Relaxed surfaces of RuB2 (P63/mmc)

Miller indices refer to the conventional cell with roughly a = 2.9 Å, c = 7.3 Å. A slab's termination, or an adsorbate's site, needn't be the most stable one. Unless it was free, the lattice is the bulk crystal's, which may come from another functional.

A (10-10) slab with H added as an adsorbate (B48HRu24), relaxed in r2SCAN with the first 36 atoms held:
73
Lattice="2.9129 7.24 0 -8.7388 0 0 0 0 22.8289" pbc="T T F"
Ru -7.282 1.81 6.097
Ru -4.369 1.81 6.097
Ru -1.456 1.81 6.097
B -4.369 4.003 6.102
B -1.456 4.003 6.102
B 1.456 4.003 6.102
B -4.369 6.857 6.102
B -1.456 6.857 6.102
B 1.456 6.857 6.102
B -5.826 0.363 6.68
B -2.913 0.363 6.68
B 0 0.363 6.68
B -5.826 3.257 6.68
B -2.913 3.257 6.68
B 0 3.257 6.68
Ru -5.826 5.43 6.861
Ru -2.913 5.43 6.861
Ru 0 5.43 6.861
Ru -5.826 1.81 8.507
Ru -2.913 1.81 8.507
Ru 0 1.81 8.507
B -5.826 3.985 8.48
B -2.913 3.985 8.48
B 0 3.985 8.48
B -5.826 6.875 8.48
B -2.913 6.875 8.48
B 0 6.875 8.48
B -7.282 0.389 9.318
B -4.369 0.389 9.318
B -1.456 0.389 9.318
B -7.282 3.231 9.318
B -4.369 3.231 9.318
B -1.456 3.231 9.318
Ru -4.369 5.43 9.336
Ru -1.456 5.43 9.336
Ru 1.456 5.43 9.336
Ru -7.285 1.807 10.99
Ru -4.367 1.808 10.99
Ru -1.457 1.808 10.988
B -4.37 4.008 11.013
B -1.456 4.006 11.011
B 1.455 4.004 11.011
B -4.375 6.851 11.014
B -1.45 6.852 11.014
B 1.457 6.855 11.016
B -5.827 0.362 11.843
B -5.823 3.249 11.844
B -0.005 3.25 11.842
B -2.91 3.253 11.845
Ru -5.835 5.428 11.826
Ru -2.912 5.43 11.819
Ru 0.008 5.432 11.827
B -2.907 0.365 11.867
B -0.005 0.363 11.866
Ru -5.823 1.803 13.457
Ru -2.915 1.821 13.462
Ru -0.001 1.817 13.462
B -2.909 3.988 13.644
B -0.003 3.967 13.645
B -5.827 3.954 13.659
B -5.878 6.891 13.653
B -2.913 6.879 13.657
B 0.056 6.896 13.654
B -7.304 0.377 14.204
B -4.345 0.38 14.203
B -7.287 3.202 14.241
B -4.362 3.232 14.222
B -1.46 3.22 14.219
Ru -4.383 5.426 14.212
Ru -1.443 5.429 14.217
Ru 1.457 5.363 14.247
B -1.456 0.385 14.543
H -1.452 0.505 15.732

A (10-10) slab with H added as an adsorbate (B48HRu24), relaxed in r2SCAN with the first 36 atoms held:
73
Lattice="2.9129 7.24 0 -8.7388 0 0 0 0 22.8289" pbc="T T F"
Ru -7.282 1.81 6.097
Ru -4.369 1.81 6.097
Ru -1.456 1.81 6.097
B -4.369 4.003 6.102
B -1.456 4.003 6.102
B 1.456 4.003 6.102
B -4.369 6.857 6.102
B -1.456 6.857 6.102
B 1.456 6.857 6.102
B -5.826 0.363 6.68
B -2.913 0.363 6.68
B 0 0.363 6.68
B -5.826 3.257 6.68
B -2.913 3.257 6.68
B 0 3.257 6.68
Ru -5.826 5.43 6.861
Ru -2.913 5.43 6.861
Ru 0 5.43 6.861
Ru -5.826 1.81 8.507
Ru -2.913 1.81 8.507
Ru 0 1.81 8.507
B -5.826 3.985 8.48
B -2.913 3.985 8.48
B 0 3.985 8.48
B -5.826 6.875 8.48
B -2.913 6.875 8.48
B 0 6.875 8.48
B -7.282 0.389 9.318
B -4.369 0.389 9.318
B -1.456 0.389 9.318
B -7.282 3.231 9.318
B -4.369 3.231 9.318
B -1.456 3.231 9.318
Ru -4.369 5.43 9.336
Ru -1.456 5.43 9.336
Ru 1.456 5.43 9.336
Ru -7.281 1.813 10.993
Ru -4.369 1.81 10.993
Ru -1.458 1.807 10.993
B -4.367 4.007 11.011
B -1.459 4.005 11.011
B 1.456 4.013 11.013
B 1.457 6.847 11.013
B -4.367 6.854 11.011
B -1.459 6.853 11.011
B -5.826 0.365 11.847
B -2.914 0.362 11.848
B 0 0.364 11.848
B -5.824 3.258 11.848
B -2.913 3.255 11.847
B 0 3.256 11.848
Ru -5.823 5.431 11.823
Ru -2.913 5.43 11.826
Ru -0.003 5.429 11.823
Ru -5.824 1.816 13.468
Ru -2.915 1.804 13.468
Ru 0 1.81 13.47
B -5.825 3.99 13.645
B -0.001 3.988 13.645
B -5.825 6.872 13.645
B -0.001 6.87 13.645
B -2.913 3.98 13.662
B -2.913 6.88 13.662
B -7.282 0.393 14.224
B -4.368 0.387 14.227
B -1.457 0.387 14.223
B -7.282 3.233 14.223
B -4.371 3.233 14.227
B -1.456 3.227 14.224
Ru -4.371 5.431 14.241
Ru -1.455 5.429 14.241
Ru 1.456 5.43 14.276
H 1.456 5.43 15.883

A (10-10) slab with S added as an adsorbate (B48Ru24S), relaxed in r2SCAN with the first 36 atoms held:
73
Lattice="2.9129 7.24 0 -8.7388 0 0 0 0 22.8289" pbc="T T F"
Ru -7.282 1.81 6.097
Ru -4.369 1.81 6.097
Ru -1.456 1.81 6.097
B -4.369 4.003 6.102
B -1.456 4.003 6.102
B 1.456 4.003 6.102
B -4.369 6.857 6.102
B -1.456 6.857 6.102
B 1.456 6.857 6.102
B -5.826 0.363 6.68
B -2.913 0.363 6.68
B 0 0.363 6.68
B -5.826 3.257 6.68
B -2.913 3.257 6.68
B 0 3.257 6.68
Ru -5.826 5.43 6.861
Ru -2.913 5.43 6.861
Ru 0 5.43 6.861
Ru -5.826 1.81 8.507
Ru -2.913 1.81 8.507
Ru 0 1.81 8.507
B -5.826 3.985 8.48
B -2.913 3.985 8.48
B 0 3.985 8.48
B -5.826 6.875 8.48
B -2.913 6.875 8.48
B 0 6.875 8.48
B -7.282 0.389 9.318
B -4.369 0.389 9.318
B -1.456 0.389 9.318
B -7.282 3.231 9.318
B -4.369 3.231 9.318
B -1.456 3.231 9.318
Ru -4.369 5.43 9.336
Ru -1.456 5.43 9.336
Ru 1.456 5.43 9.336
Ru -7.287 1.811 10.995
Ru -4.367 1.811 10.978
Ru -1.456 1.809 10.991
B -4.367 4.01 11.009
B -1.454 4.006 11.012
B 1.456 4.009 11.012
B -4.369 6.852 11.012
B -1.452 6.852 11.008
B 1.455 6.853 11.014
B -5.825 0.366 11.842
B -2.915 0.358 11.847
B -5.824 3.258 11.844
B -2.912 3.259 11.846
Ru -5.829 5.437 11.826
Ru -2.903 5.427 11.82
Ru 0 5.427 11.831
B -0.001 0.371 11.862
B 0.001 3.252 11.863
Ru -2.964 1.811 13.415
Ru -5.837 1.808 13.467
Ru 0.015 1.812 13.483
B -5.809 3.981 13.644
B -0.034 4.005 13.611
B -5.857 6.861 13.617
B -2.893 6.873 13.615
B -2.878 3.967 13.665
B 0.03 6.906 13.696
B -7.271 0.334 14.189
B -4.367 0.382 14.214
B -4.359 3.246 14.207
B -7.276 3.281 14.19
Ru -4.355 5.434 14.205
Ru -1.447 5.435 14.263
Ru 1.454 5.423 14.252
B -1.475 3.173 14.448
B -1.478 0.453 14.456
S -0.957 1.814 15.703

A (10-10) slab with S added as an adsorbate (B48Ru24S), relaxed in r2SCAN with the first 36 atoms held:
73
Lattice="2.9129 7.24 0 -8.7388 0 0 0 0 22.8289" pbc="T T F"
Ru -7.282 1.81 6.097
Ru -4.369 1.81 6.097
Ru -1.456 1.81 6.097
B -4.369 4.003 6.102
B -1.456 4.003 6.102
B 1.456 4.003 6.102
B -4.369 6.857 6.102
B -1.456 6.857 6.102
B 1.456 6.857 6.102
B -5.826 0.363 6.68
B -2.913 0.363 6.68
B 0 0.363 6.68
B -5.826 3.257 6.68
B -2.913 3.257 6.68
B 0 3.257 6.68
Ru -5.826 5.43 6.861
Ru -2.913 5.43 6.861
Ru 0 5.43 6.861
Ru -5.826 1.81 8.507
Ru -2.913 1.81 8.507
Ru 0 1.81 8.507
B -5.826 3.985 8.48
B -2.913 3.985 8.48
B 0 3.985 8.48
B -5.826 6.875 8.48
B -2.913 6.875 8.48
B 0 6.875 8.48
B -7.282 0.389 9.318
B -4.369 0.389 9.318
B -1.456 0.389 9.318
B -7.282 3.231 9.318
B -4.369 3.231 9.318
B -1.456 3.231 9.318
Ru -4.369 5.43 9.336
Ru -1.456 5.43 9.336
Ru 1.456 5.43 9.336
Ru -7.283 1.811 10.996
Ru -4.368 1.81 10.995
Ru -1.457 1.809 10.987
B -4.37 4.007 11.013
B -1.457 4.005 11.01
B 1.455 4.004 11.011
B -4.372 6.854 11.011
B -1.455 6.853 11.009
B 1.458 6.856 11.006
B -5.827 0.367 11.846
B -2.907 0.372 11.844
B -2.908 3.256 11.847
Ru -5.834 5.43 11.826
Ru -2.912 5.433 11.822
Ru 0.006 5.431 11.824
B -0.007 0.372 11.852
B -5.826 3.255 11.851
B -0.005 3.254 11.854
Ru -5.826 1.805 13.464
Ru -2.906 1.814 13.479
Ru -0.008 1.811 13.487
B -2.908 3.989 13.649
B 0.007 3.978 13.636
B -5.866 6.878 13.573
B 0.045 6.88 13.562
B -5.837 3.968 13.661
B -2.916 6.882 13.667
B -7.31 0.383 14.206
B -4.341 0.378 14.193
B -4.365 3.226 14.214
B -1.455 3.232 14.231
Ru -4.375 5.425 14.223
Ru -1.446 5.428 14.224
B -7.289 3.227 14.285
Ru 1.455 5.408 14.258
B -1.46 0.397 14.539
S 1.423 6.813 16.154

A (10-10) slab with S added as an adsorbate (B48Ru24S), relaxed in r2SCAN with the first 36 atoms held:
73
Lattice="2.9129 7.24 0 -8.7388 0 0 0 0 22.8289" pbc="T T F"
Ru -7.282 1.81 6.097
Ru -4.369 1.81 6.097
Ru -1.456 1.81 6.097
B -4.369 4.003 6.102
B -1.456 4.003 6.102
B 1.456 4.003 6.102
B -4.369 6.857 6.102
B -1.456 6.857 6.102
B 1.456 6.857 6.102
B -5.826 0.363 6.68
B -2.913 0.363 6.68
B 0 0.363 6.68
B -5.826 3.257 6.68
B -2.913 3.257 6.68
B 0 3.257 6.68
Ru -5.826 5.43 6.861
Ru -2.913 5.43 6.861
Ru 0 5.43 6.861
Ru -5.826 1.81 8.507
Ru -2.913 1.81 8.507
Ru 0 1.81 8.507
B -5.826 3.985 8.48
B -2.913 3.985 8.48
B 0 3.985 8.48
B -5.826 6.875 8.48
B -2.913 6.875 8.48
B 0 6.875 8.48
B -7.282 0.389 9.318
B -4.369 0.389 9.318
B -1.456 0.389 9.318
B -7.282 3.231 9.318
B -4.369 3.231 9.318
B -1.456 3.231 9.318
Ru -4.369 5.43 9.336
Ru -1.456 5.43 9.336
Ru 1.456 5.43 9.336
Ru -7.286 1.811 10.995
Ru -4.365 1.809 10.995
Ru -1.456 1.81 10.994
B -4.37 4.007 11.007
B -1.455 4.003 11.009
B 1.457 4.008 11.006
B -4.368 6.853 11.007
B -1.457 6.852 11.006
B 1.455 6.857 11.009
B -5.827 0.366 11.848
B -5.825 3.254 11.848
Ru -5.829 5.438 11.82
Ru -2.91 5.422 11.82
Ru 0 5.43 11.824
B -2.916 0.37 11.856
B 0 0.377 11.853
B -2.913 3.243 11.853
B 0.003 3.25 11.856
Ru -5.826 1.81 13.495
Ru -2.925 1.812 13.49
Ru 0.012 1.808 13.49
B -5.827 3.984 13.61
B -2.9 4.002 13.594
B -0.01 3.996 13.605
B -5.839 6.858 13.594
B -2.912 6.876 13.61
B 0.01 6.864 13.605
B -7.277 0.334 14.207
B -4.379 0.347 14.214
B -7.273 3.273 14.214
B -4.374 3.286 14.207
Ru -4.369 5.43 14.197
Ru -1.453 5.44 14.224
Ru 1.453 5.42 14.224
B -1.461 0.355 14.381
B -1.452 3.265 14.381
S -1.456 1.81 15.63
